Relaxed structures from a DFT study of interstitial H near the interface of nitrided SiO2 on the polar faces of 4H-SiC

They can include metastable forms and reference structures, such as a clean host or a free molecule. Learned potentials proposed many of the starting structures, and made any amorphous part.

A periodic cell (C83H4N13O62Si122, charge -1), relaxed in r2SCAN:
284
Lattice="11.0972 0 0 -0.4268 11.089 0 -0.4669 -0.38 26.8402" pbc="T T T"
C 7.986 0.696 0.552
C 2.022 2.043 0.71
C 6.35 6.507 0.749
C 3.264 7.281 0.698
C 0.186 7.941 0.689
C 10.127 2.934 0.803
N 5.003 1.371 0.931
C 1.212 5.05 0.868
N 8.372 8.784 0.896
N 5.402 9.572 0.867
N 2.447 10.239 0.948
N 10.54 10.964 0.909
N 7.093 3.597 0.993
N 4.193 4.274 0.979
N 9.247 5.816 1.016
Si 5.027 7.838 1.221
Si 9.726 1.131 1.31
Si 1.988 8.538 1.332
Si 10.039 9.282 1.305
Si 7.097 10.002 1.251
Si 1.575 0.314 1.362
Si 6.679 1.898 1.354
Si 3.755 2.582 1.355
Si 0.763 3.323 1.419
Si 8.771 4.13 1.429
Si 5.843 4.781 1.431
Si 2.946 5.51 1.419
Si 8.038 7.07 1.402
Si 4.138 10.749 1.358
Si -0.164 6.242 1.464
C 9.68 1.129 3.22
C 4.989 7.766 3.179
C 1.982 8.495 3.237
C 10.12 9.236 3.222
C 7.125 10.023 3.189
C 1.574 0.372 3.257
C 6.706 1.848 3.251
C 3.708 2.584 3.261
C 0.744 3.328 3.294
C 8.829 4.082 3.304
C 5.852 4.819 3.309
C 2.879 5.557 3.296
C -0.122 6.282 3.322
C 7.981 7.053 3.286
C 4.138 10.727 3.253
Si 6.69 8.289 3.848
Si 8.832 10.482 3.847
Si 6.272 0.133 3.877
Si 3.284 0.864 3.89
Si 0.297 1.6 3.884
Si 8.403 2.349 3.889
Si 5.423 3.085 3.897
Si 2.452 3.824 3.91
Si 10.545 4.556 3.92
Si 7.553 5.324 3.919
Si 4.582 6.061 3.895
Si 1.589 6.781 3.905
Si 9.687 7.533 3.906
Si 3.709 8.995 3.852
Si 0.717 9.734 3.877
C 6.273 0.134 5.785
C 3.288 0.87 5.79
C 0.298 1.604 5.782
C 8.41 2.348 5.788
C 5.429 3.089 5.793
C 2.446 3.83 5.8
C 10.547 4.566 5.805
C 7.556 5.321 5.806
C 4.578 6.061 5.793
C 1.586 6.787 5.801
C 9.687 7.534 5.798
C 6.692 8.279 5.769
C 3.709 9 5.772
C 0.724 9.734 5.78
C 8.833 10.477 5.76
Si 1.58 0.368 6.397
Si 9.687 1.107 6.393
Si 6.704 1.856 6.414
Si 3.726 2.597 6.409
Si 0.735 3.333 6.406
Si 8.831 4.082 6.405
Si 5.85 4.822 6.416
Si 2.876 5.561 6.411
Si -0.129 6.301 6.409
Si 7.976 7.048 6.413
Si 4.992 7.781 6.412
Si 2.007 8.51 6.417
Si 10.115 9.256 6.41
Si 7.125 9.994 6.402
Si 4.139 10.725 6.408
C 1.584 0.366 8.283
C 9.689 1.105 8.278
C 6.706 1.862 8.309
C 3.732 2.603 8.293
C 0.736 3.337 8.293
C 8.827 4.089 8.283
C 5.847 4.822 8.312
C 2.878 5.562 8.296
C -0.133 6.309 8.29
C 7.98 7.046 8.313
C 4.992 7.778 8.311
C 2.006 8.512 8.322
C 10.118 9.261 8.309
C 7.126 9.994 8.304
C 4.139 10.727 8.312
Si -0.117 -0.104 8.935
Si 7.986 0.629 8.935
Si 4.997 1.367 8.939
Si 2.034 2.08 8.89
Si 10.093 2.839 8.869
Si 7.13 3.594 8.936
Si 4.144 4.328 8.947
Si 1.164 5.096 8.891
Si 9.267 5.806 8.932
Si 6.272 6.547 8.943
Si 8.411 8.773 8.941
Si 5.42 9.496 8.946
Si 3.288 7.28 8.955
Si 0.292 8.023 8.951
Si 2.43 10.236 8.954
C 10.087 2.84 10.722
C -0.108 -0.092 10.844
C 7.989 0.637 10.837
C 4.993 1.37 10.839
C 2.046 2.073 10.754
C 7.139 3.601 10.835
C 1.166 5.11 10.756
C 9.272 5.805 10.839
C 6.276 6.548 10.843
C 8.415 8.784 10.839
C 4.148 4.332 10.861
C 3.281 7.274 10.866
C 0.28 8.022 10.864
C 5.415 9.488 10.851
C 2.425 10.233 10.87
Si 0.733 3.339 11.159
Si 9.71 1.148 11.442
Si 6.7 1.877 11.448
Si 8.866 4.069 11.443
Si 7.991 7.052 11.443
Si 1.592 0.4 11.506
Si 3.706 2.605 11.468
Si 5.867 4.826 11.485
Si 2.846 5.545 11.494
Si -0.12 6.281 11.493
Si 4.987 7.755 11.496
Si 1.986 8.5 11.491
Si 10.12 9.286 11.481
Si 7.12 10.004 11.462
Si 4.142 10.731 11.468
C 0.736 3.335 12.885
C 9.727 1.178 13.344
C 6.685 1.891 13.32
C 8.002 7.066 13.309
C 3.691 2.618 13.381
C 8.903 4.057 13.365
C 5.907 4.839 13.403
C 2.826 5.51 13.434
C 4.971 7.729 13.42
C 1.972 8.492 13.376
C 10.116 9.322 13.393
C 7.112 10.016 13.352
C 4.14 10.72 13.361
C 1.596 0.424 13.5
C -0.125 6.26 13.451
Si 0.36 1.846 13.909
Si 8.408 2.366 13.935
Si 2.215 3.744 13.899
Si -0.372 4.391 13.911
Si 7.666 5.34 13.935
Si 3.687 8.99 13.934
Si 6.257 0.169 13.961
Si 3.337 0.896 14.018
Si 5.425 3.137 14.004
Si 9.681 7.593 13.966
Si 6.701 8.27 13.98
Si 8.805 10.562 13.958
Si 4.552 5.97 14.064
Si 1.571 6.742 14.092
Si 0.724 9.752 14.077
C 0.736 3.308 15.207
O 7.963 5.467 15.549
H 6.711 8.261 15.461
O 3.642 0.979 15.644
O 8.392 2.203 15.575
O 3.497 8.951 15.558
O 8.553 10.752 15.594
N 6.302 0.423 15.706
O 4.544 5.687 15.704
N 9.514 7.796 15.676
N 5.377 3.118 15.767
N 0.751 9.443 15.824
N 1.641 6.809 15.87
Si 7.924 0.769 16.214
Si 5.058 1.479 16.314
H 0.721 3.282 16.296
Si 2.147 8.45 16.307
Si 8.992 6.344 16.444
O 10.362 5.467 16.714
Si -0.609 8.798 16.706
Si 5.014 4.513 16.751
Si 0.621 6.274 17.192
O 6.125 5.214 17.712
O 0.046 7.708 17.727
O 7.918 0.898 17.79
O 8.218 6.813 17.75
O 2.621 8.435 17.829
O 9.786 9.723 17.828
O 4.908 1.532 17.929
O 3.932 3.945 17.858
Si 6.873 6.389 18.533
O 1.176 5.68 18.612
O 5.961 7.719 18.7
Si 4.011 2.605 18.791
O 0.292 0.678 18.855
O 2.524 2.01 18.996
Si 10.027 10.488 19.232
Si 7.633 0.417 19.305
O 6.027 10.384 19.336
Si 2.49 8.876 19.368
O 2.09 10.442 19.354
Si 1.737 0.753 19.596
O 9.01 -0.242 19.784
Si 5.555 8.876 19.768
O 7.435 5.844 19.931
Si 0.681 6.408 20.029
O 3.963 8.806 20.016
O 10.139 6.256 20.067
O 1.442 7.865 20.084
O 7.451 1.771 20.159
O 4.644 2.812 20.248
O -0.366 9.815 20.564
Si 8.812 5.578 20.751
O 8.93 3.949 20.863
O 1.446 0.846 21.198
O 6.28 8.5 21.151
Si 7.933 2.766 21.363
O 1.162 5.696 21.393
Si 5.128 2.65 21.792
O 6.552 3.42 21.914
Si 0.216 10.662 21.852
O 7.543 10.58 22.118
O 5.444 1.105 22.197
O 8.609 6.229 22.193
O 8.702 1.923 22.52
Si 6.67 9.279 22.504
O 10.517 0.057 22.762
O 3.966 3.158 22.768
O 1.245 9.867 22.814
Si 8.971 0.395 22.997
Si 1.273 5.761 23.009
O 5.348 9.808 23.263
O 1.679 4.264 23.445
Si 7.709 6.723 23.439
O 7.583 8.337 23.399
O 6.272 6.05 23.459
O 2.388 6.827 23.472
Si 5.277 0.227 23.551
O -0.109 6.156 23.747
O 3.71 0.188 23.849
Si 3.068 3.668 24.017
Si 2.067 10.272 24.17
O 8.614 0.036 24.553
H 6.036 4.138 24.691
O 6.117 0.845 24.813
O 3.857 4.819 24.783
Si 5.408 5.508 24.799
O 8.572 6.467 24.773
Si 3.091 7.397 24.825
O 4.649 7.127 24.941
O 2.679 8.975 24.868
O 2.584 2.481 25.017
Si 10.076 6.042 25.08
O 1.529 0.047 25.151
O -0.091 2.078 25.217
O 8.255 2.365 25.368
Si 7.588 0.866 25.516
O 9.999 4.448 25.454
Si 1.403 1.586 25.664
Si 9.727 2.895 25.817
O -0.384 7.149 26.127
O 2.37 6.756 26.161
O 6.204 5.753 26.262
H 0.789 4.686 26.618

A periodic cell (C83H4N13O62Si122, charge -1), relaxed in r2SCAN:
284
Lattice="11.0972 0 0 -0.4268 11.089 0 -0.4669 -0.38 26.8402" pbc="T T T"
C 7.987 0.69 0.557
C 2.034 2.062 0.717
C 3.297 7.293 0.71
C 0.245 7.982 0.697
C 10.174 2.888 0.823
C 6.357 6.512 0.78
N 4.99 1.36 0.933
C 1.211 5.068 0.892
N 8.382 8.813 0.905
N 5.41 9.565 0.884
N 10.556 10.966 0.907
N 6.992 3.563 0.983
N 4.169 4.291 0.983
N 2.459 10.256 0.953
N 9.313 5.96 1.056
Si 8.768 4.175 1.167
Si 9.745 1.14 1.313
Si 5.039 7.852 1.3
Si 2.007 8.564 1.339
Si 10.059 9.298 1.305
Si 7.11 10.018 1.271
Si 1.581 0.332 1.362
Si 6.659 1.894 1.355
Si 3.751 2.587 1.36
Si 0.764 3.325 1.433
Si 5.823 4.761 1.445
Si 2.935 5.518 1.44
Si 8.072 7.108 1.425
Si 4.14 10.758 1.374
Si -0.134 6.295 1.492
C 9.683 1.134 3.221
C 8.821 4.11 3.211
C 4.993 7.779 3.217
C 1.997 8.504 3.243
C 10.127 9.246 3.225
C 7.127 10.032 3.204
C 1.58 0.384 3.258
C 6.706 1.851 3.252
C 3.712 2.596 3.265
C 0.748 3.34 3.303
C 5.847 4.835 3.313
C 2.884 5.572 3.311
C -0.104 6.305 3.343
C 7.974 7.074 3.3
C 4.144 10.736 3.266
Si 8.41 2.387 3.848
Si 6.279 0.145 3.888
Si 3.288 0.875 3.895
Si 0.297 1.613 3.883
Si 5.428 3.093 3.896
Si 2.45 3.835 3.916
Si 10.522 4.566 3.887
Si 7.568 5.324 3.89
Si 4.585 6.067 3.914
Si 1.596 6.793 3.923
Si 9.69 7.544 3.912
Si 6.698 8.303 3.874
Si 3.711 9.012 3.873
Si 0.723 9.745 3.878
Si 8.836 10.496 3.852
C 6.275 0.142 5.794
C 3.289 0.879 5.795
C 0.3 1.612 5.782
C 8.412 2.363 5.769
C 5.43 3.098 5.793
C 2.447 3.84 5.806
C 10.542 4.574 5.79
C 7.557 5.329 5.795
C 4.58 6.069 5.806
C 1.591 6.798 5.815
C 9.687 7.544 5.803
C 6.692 8.289 5.786
C 3.71 9.009 5.786
C 0.727 9.742 5.782
C 8.834 10.485 5.764
Si 1.579 0.377 6.398
Si 9.685 1.121 6.384
Si 6.711 1.868 6.407
Si 3.727 2.607 6.411
Si 0.73 3.344 6.399
Si 8.831 4.091 6.394
Si 5.856 4.829 6.414
Si 2.877 5.568 6.42
Si -0.131 6.305 6.404
Si 7.976 7.051 6.413
Si 4.993 7.789 6.423
Si 2.007 8.519 6.427
Si 10.115 9.264 6.412
Si 7.127 10.004 6.41
Si 4.141 10.735 6.415
C 1.582 0.371 8.285
C 9.687 1.112 8.274
C 6.706 1.869 8.308
C 3.731 2.609 8.296
C 0.733 3.344 8.291
C 8.826 4.094 8.28
C 5.848 4.827 8.314
C 2.877 5.567 8.305
C -0.135 6.312 8.291
C 7.979 7.049 8.316
C 4.99 7.783 8.32
C 2.004 8.518 8.331
C 10.117 9.266 8.313
C 7.125 10 8.31
C 4.138 10.733 8.319
Si -0.12 -0.098 8.933
Si 7.985 0.636 8.934
Si 4.997 1.373 8.939
Si 2.031 2.086 8.887
Si 10.091 2.845 8.865
Si 7.131 3.599 8.934
Si 4.144 4.332 8.949
Si 1.161 5.1 8.892
Si 9.265 5.809 8.931
Si 6.271 6.551 8.946
Si 8.41 8.776 8.941
Si 5.418 9.501 8.95
Si 3.286 7.285 8.961
Si 0.289 8.026 8.952
Si 2.427 10.242 8.957
C 10.084 2.841 10.721
C -0.113 -0.091 10.845
C 7.986 0.639 10.838
C 4.991 1.371 10.84
C 2.041 2.075 10.755
C 7.136 3.602 10.836
C 1.163 5.112 10.759
C 9.269 5.806 10.841
C 6.272 6.549 10.848
C 8.411 8.783 10.841
C 4.145 4.333 10.864
C 3.277 7.276 10.873
C 0.276 8.023 10.867
C 5.411 9.489 10.856
C 2.42 10.235 10.874
Si 0.729 3.34 11.158
Si 9.706 1.15 11.441
Si 6.698 1.878 11.446
Si 8.863 4.069 11.442
Si 7.987 7.052 11.443
Si 1.586 0.401 11.505
Si 3.702 2.605 11.467
Si 5.863 4.826 11.485
Si 2.842 5.546 11.496
Si -0.124 6.281 11.493
Si 4.983 7.756 11.5
Si 1.981 8.501 11.494
Si 10.115 9.286 11.48
Si 7.117 10.005 11.46
Si 4.137 10.732 11.468
C 0.731 3.333 12.885
C 9.722 1.176 13.345
C 6.681 1.888 13.319
C 7.995 7.062 13.311
C 3.685 2.614 13.381
C 8.898 4.054 13.368
C 5.901 4.835 13.405
C 2.822 5.508 13.441
C 4.965 7.727 13.428
C 1.964 8.491 13.384
C 10.108 9.317 13.395
C 7.107 10.014 13.351
C 4.132 10.717 13.362
C 1.588 0.422 13.503
C -0.131 6.258 13.455
Si 0.355 1.843 13.909
Si 8.402 2.362 13.937
Si 2.21 3.74 13.9
Si -0.377 4.387 13.911
Si 7.66 5.335 13.934
Si 3.68 8.989 13.94
Si 6.25 0.164 13.954
Si 3.329 0.892 14.017
Si 5.419 3.13 13.999
Si 9.673 7.588 13.966
Si 6.696 8.268 13.981
Si 8.8 10.558 13.954
Si 4.55 5.966 14.069
Si 1.565 6.739 14.094
Si 0.712 9.75 14.079
C 0.732 3.304 15.207
H 6.71 8.262 15.463
O 3.631 0.971 15.645
O 8.382 2.192 15.579
O 7.952 5.456 15.551
O 3.482 8.954 15.566
O 8.549 10.741 15.592
N 6.293 0.41 15.701
O 4.551 5.681 15.713
N 9.5 7.781 15.68
N 5.371 3.103 15.763
N 0.727 9.439 15.83
N 1.633 6.808 15.877
Si 7.915 0.754 16.206
Si 5.051 1.465 16.307
H 0.717 3.278 16.297
Si 2.127 8.454 16.306
Si 8.989 6.323 16.442
Si 5.013 4.493 16.745
O 10.363 5.45 16.709
Si -0.63 8.783 16.71
Si 0.612 6.266 17.192
O 6.138 5.155 17.72
O 0.022 7.692 17.736
O 7.899 0.859 17.785
O 8.233 6.765 17.771
O 2.576 8.458 17.835
O 9.744 9.692 17.838
O 4.901 1.517 17.926
O 3.919 3.932 17.85
Si 6.886 6.328 18.539
O 1.163 5.665 18.616
O 5.96 7.65 18.695
O 0.309 0.635 18.813
Si 4.001 2.592 18.778
O 2.518 1.996 18.997
Si 10.018 10.475 19.223
Si 7.618 0.378 19.294
O 6.048 10.308 19.343
Si 2.469 8.86 19.381
O 2.103 10.434 19.432
Si 1.726 0.743 19.598
O 9.023 -0.203 19.797
Si 5.543 8.806 19.756
O 7.445 5.779 19.943
Si 0.683 6.374 20.041
O 3.952 8.751 19.997
O 7.382 1.729 20.143
O 10.143 6.188 20.131
O 1.422 7.842 20.098
O 4.632 2.811 20.238
O -0.376 9.804 20.558
Si 8.808 5.489 20.775
O 8.925 3.859 20.886
O 1.377 0.873 21.188
O 6.219 8.387 21.153
Si 7.908 2.678 21.363
O 1.209 5.663 21.399
Si 5.12 2.614 21.769
Si 0.194 10.662 21.844
O 6.547 3.372 21.929
O 7.585 10.372 22.114
O 5.429 1.068 22.167
O 8.569 6.11 22.235
O 8.629 1.77 22.491
Si 6.595 9.165 22.507
O 10.499 -0.006 22.787
O 3.97 3.127 22.763
O 1.261 9.902 22.797
Si 8.938 0.26 23.006
Si 1.303 5.814 23.007
O 5.29 9.786 23.223
O 2.382 6.937 23.439
Si 5.27 0.214 23.539
Si 7.738 6.583 23.521
O 7.331 8.133 23.463
O 1.825 4.4 23.556
O 6.403 5.682 23.691
O -0.082 6.216 23.721
O 3.707 0.22 23.86
Si 3.167 3.67 24.054
Si 2.019 10.365 24.168
O 8.552 -0.145 24.542
O 4.604 7.323 24.696
O 6.128 0.81 24.79
O 4.192 4.683 24.79
Si 5.297 5.859 24.85
O 8.656 6.511 24.825
Si 3.007 7.535 24.799
O 2.569 9.067 24.936
O 1.482 0.146 25.114
O 2.618 2.536 25.062
Si 10.168 6.073 25.108
O -0.101 2.175 25.241
O 8.329 2.216 25.248
O 10.134 4.482 25.411
Si 7.607 0.78 25.51
Si 1.369 1.673 25.681
Si 9.652 2.97 25.869
O 2.548 6.71 26.127
O -0.256 7.187 26.121
O 6.13 5.874 26.224
H 8.221 3.972 26.481
H 0.784 4.693 26.642

A periodic cell (C83H4N13O62Si122, charge +1), relaxed in r2SCAN:
284
Lattice="11.0972 0 0 -0.4268 11.089 0 -0.4669 -0.38 26.8402" pbc="T T T"
C 7.985 0.688 0.54
C 2.025 2.05 0.707
C 3.284 7.275 0.688
C 0.193 7.938 0.677
C 10.127 2.925 0.796
C 6.368 6.512 0.765
N 5.407 9.555 0.85
N 5.003 1.367 0.912
C 1.212 5.048 0.853
N 8.372 8.77 0.886
N 2.447 10.239 0.931
N 10.541 10.96 0.892
N 7.096 3.597 0.951
N 4.194 4.276 0.957
N 9.233 5.82 0.987
Si 9.727 1.121 1.312
Si 6.678 1.884 1.345
Si 5.017 7.861 1.266
Si 1.989 8.544 1.326
Si 10.048 9.285 1.303
Si 7.102 10.003 1.258
Si 1.575 0.315 1.359
Si 3.755 2.575 1.358
Si 0.763 3.321 1.425
Si 8.777 4.116 1.437
Si 5.84 4.745 1.427
Si 2.94 5.502 1.426
Si 4.133 10.751 1.355
Si -0.156 6.24 1.461
Si 8.072 7.085 1.454
C 1.577 0.368 3.243
C 9.682 1.123 3.21
C 6.71 1.848 3.232
C 3.712 2.582 3.249
C 4.997 7.758 3.176
C 1.987 8.486 3.218
C 10.123 9.229 3.208
C 7.127 10.019 3.179
C 4.142 10.723 3.238
C 0.745 3.324 3.286
C 8.83 4.079 3.293
C 5.858 4.825 3.283
C 2.88 5.552 3.286
C -0.124 6.276 3.306
C 7.977 7.047 3.292
Si 8.836 10.479 3.849
Si 6.274 0.132 3.876
Si 3.286 0.859 3.888
Si 0.299 1.594 3.885
Si 8.406 2.341 3.889
Si 5.425 3.078 3.893
Si 2.452 3.817 3.912
Si 10.548 4.549 3.923
Si 7.556 5.313 3.927
Si 4.58 6.052 3.9
Si 1.589 6.775 3.904
Si 9.696 7.531 3.913
Si 6.694 8.294 3.865
Si 3.707 8.997 3.855
Si 0.721 9.73 3.873
C 8.835 10.469 5.75
C 6.275 0.129 5.772
C 3.29 0.863 5.778
C 0.3 1.596 5.772
C 8.412 2.341 5.777
C 5.432 3.085 5.777
C 2.447 3.823 5.79
C 10.548 4.559 5.796
C 7.556 5.313 5.798
C 4.58 6.053 5.782
C 1.586 6.779 5.789
C 9.688 7.526 5.79
C 6.693 8.273 5.764
C 3.711 8.992 5.76
C 0.727 9.726 5.766
Si 1.582 0.36 6.396
Si 9.69 1.1 6.393
Si 6.706 1.85 6.413
Si 3.727 2.59 6.407
Si 0.736 3.324 6.407
Si 8.833 4.073 6.407
Si 5.851 4.814 6.42
Si 2.875 5.552 6.412
Si -0.127 6.292 6.411
Si 7.978 7.04 6.418
Si 4.993 7.773 6.415
Si 2.007 8.502 6.417
Si 10.118 9.249 6.411
Si 7.127 9.99 6.405
Si 4.141 10.719 6.407
C 1.585 0.355 8.273
C 9.69 1.095 8.268
C 6.706 1.853 8.299
C 3.734 2.593 8.283
C 0.737 3.327 8.283
C 8.828 4.079 8.275
C 5.848 4.812 8.304
C 2.878 5.553 8.287
C -0.132 6.299 8.283
C 7.981 7.036 8.306
C 4.992 7.768 8.303
C 2.007 8.502 8.313
C 10.12 9.251 8.301
C 7.127 9.985 8.295
C 4.14 10.716 8.302
Si -0.116 -0.114 8.933
Si 7.987 0.62 8.932
Si 4.998 1.356 8.936
Si 2.035 2.069 8.886
Si 10.094 2.828 8.866
Si 7.131 3.583 8.934
Si 4.144 4.317 8.946
Si 1.165 5.085 8.889
Si 9.268 5.795 8.932
Si 6.272 6.537 8.942
Si 0.293 8.013 8.95
Si 8.413 8.763 8.938
Si 5.42 9.486 8.944
Si 3.288 7.27 8.954
Si 2.43 10.226 8.951
C 2.045 2.059 10.745
C 10.088 2.827 10.714
C 1.166 5.097 10.749
C -0.108 -0.106 10.837
C 7.989 0.624 10.828
C 4.993 1.357 10.829
C 7.139 3.588 10.827
C 9.273 5.792 10.832
C 6.276 6.536 10.836
C 8.415 8.77 10.831
C 5.415 9.475 10.842
C 4.148 4.319 10.853
C 3.28 7.262 10.859
C 0.281 8.009 10.857
C 2.425 10.22 10.861
Si 0.734 3.325 11.154
Si 9.71 1.135 11.438
Si 6.701 1.863 11.442
Si 8.867 4.055 11.439
Si 7.991 7.039 11.439
Si 1.591 0.386 11.503
Si 3.705 2.591 11.463
Si 5.866 4.813 11.479
Si 2.846 5.531 11.49
Si -0.119 6.267 11.49
Si 4.987 7.743 11.493
Si 1.986 8.487 11.489
Si 10.12 9.272 11.478
Si 7.121 9.99 11.456
Si 4.141 10.717 11.463
C 0.736 3.319 12.878
C 9.727 1.162 13.337
C 6.686 1.875 13.311
C 8 7.049 13.304
C 7.112 10 13.343
C 3.69 2.602 13.372
C 8.903 4.042 13.359
C 5.906 4.823 13.393
C 2.827 5.495 13.428
C -0.125 6.244 13.445
C 4.97 7.715 13.415
C 1.97 8.478 13.374
C 10.114 9.303 13.388
C 4.138 10.704 13.353
C 1.593 0.408 13.494
Si 6.257 0.151 13.948
Si 0.36 1.83 13.903
Si 8.408 2.35 13.929
Si 2.215 3.727 13.894
Si -0.372 4.374 13.905
Si 7.664 5.322 13.927
Si 3.686 8.976 13.932
Si 8.806 10.545 13.949
Si 3.335 0.879 14.01
Si 5.424 3.118 13.99
Si 9.679 7.574 13.96
Si 6.7 8.255 13.975
Si 4.554 5.955 14.056
Si 1.571 6.725 14.084
Si 0.719 9.736 14.074
C 0.737 3.291 15.2
O 7.955 5.443 15.544
H 6.713 8.248 15.456
O 3.639 0.96 15.637
O 8.39 2.183 15.57
O 3.492 8.938 15.557
O 8.557 10.729 15.587
N 6.303 0.4 15.694
O 4.554 5.675 15.699
N 9.51 7.765 15.675
N 5.377 3.095 15.753
N 0.738 9.423 15.826
N 1.641 6.792 15.865
Si 7.925 0.745 16.196
Si 5.06 1.455 16.296
H 0.722 3.266 16.289
Si 2.139 8.436 16.298
Si 8.994 6.308 16.434
Si 5.012 4.487 16.729
O 10.367 5.434 16.706
Si -0.618 8.766 16.704
Si 0.621 6.248 17.175
O 6.125 5.16 17.715
O 0.039 7.676 17.732
O 7.915 0.859 17.779
O 3.917 3.926 17.833
O 8.237 6.753 17.764
O 2.598 8.429 17.829
O 9.753 9.673 17.835
O 4.911 1.509 17.916
Si 6.879 6.335 18.517
O 1.177 5.646 18.604
O 5.969 7.665 18.698
O 0.3 0.628 18.82
Si 4.001 2.585 18.751
O 2.522 1.985 18.983
Si 10.016 10.46 19.215
Si 7.628 0.376 19.281
O 6.041 10.326 19.349
Si 2.481 8.846 19.367
O 2.096 10.415 19.409
Si 1.732 0.731 19.575
Si 5.545 8.821 19.748
O 9.017 -0.232 19.8
O 7.431 5.795 19.938
Si 0.689 6.37 20.008
O 3.958 8.754 20.01
O 7.404 1.722 20.15
O 10.146 6.206 20.087
O 1.445 7.822 20.103
O 4.636 2.809 20.217
O -0.378 9.791 20.558
Si 8.818 5.503 20.712
O 8.932 3.88 20.861
O 1.406 0.86 21.176
O 6.235 8.424 21.159
Si 7.923 2.697 21.341
O 1.162 5.641 21.393
Si 5.132 2.607 21.733
Si 0.207 10.659 21.82
O 6.554 3.371 21.922
O 5.426 1.064 22.157
O 8.606 6.134 22.191
O 7.594 10.432 22.154
O 8.666 1.835 22.503
Si 6.615 9.211 22.498
O 3.988 3.133 22.746
O 10.528 0.018 22.782
O 1.264 9.89 22.788
Si 8.978 0.325 22.999
Si 1.25 5.776 22.99
O 5.322 9.795 23.265
Si 7.731 6.614 23.415
O 2.301 6.92 23.447
Si 5.278 0.227 23.533
O 7.374 8.168 23.453
O 1.82 4.385 23.566
O 6.362 5.735 23.572
O -0.153 6.114 23.73
O 3.718 0.211 23.871
Si 3.163 3.639 24.022
Si 2.025 10.355 24.144
O 8.619 0 24.565
Si 5.229 5.865 24.683
O 4.549 7.311 24.694
O 6.133 0.861 24.777
O 4.207 4.656 24.787
O 8.525 6.396 24.819
Si 2.934 7.526 24.791
O 2.552 9.06 24.939
O 1.494 0.123 25.114
O 2.643 2.521 25.06
Si 10.088 6.015 25.097
O -0.058 2.147 25.198
O 8.259 2.356 25.346
Si 7.595 0.849 25.507
O 9.969 4.443 25.47
Si 1.416 1.638 25.676
Si 9.729 2.879 25.822
H 7.183 5.949 25.887
O 6.208 5.9 26.107
O 2.501 6.685 26.113
O -0.365 7.145 26.098
H 0.793 4.67 26.603
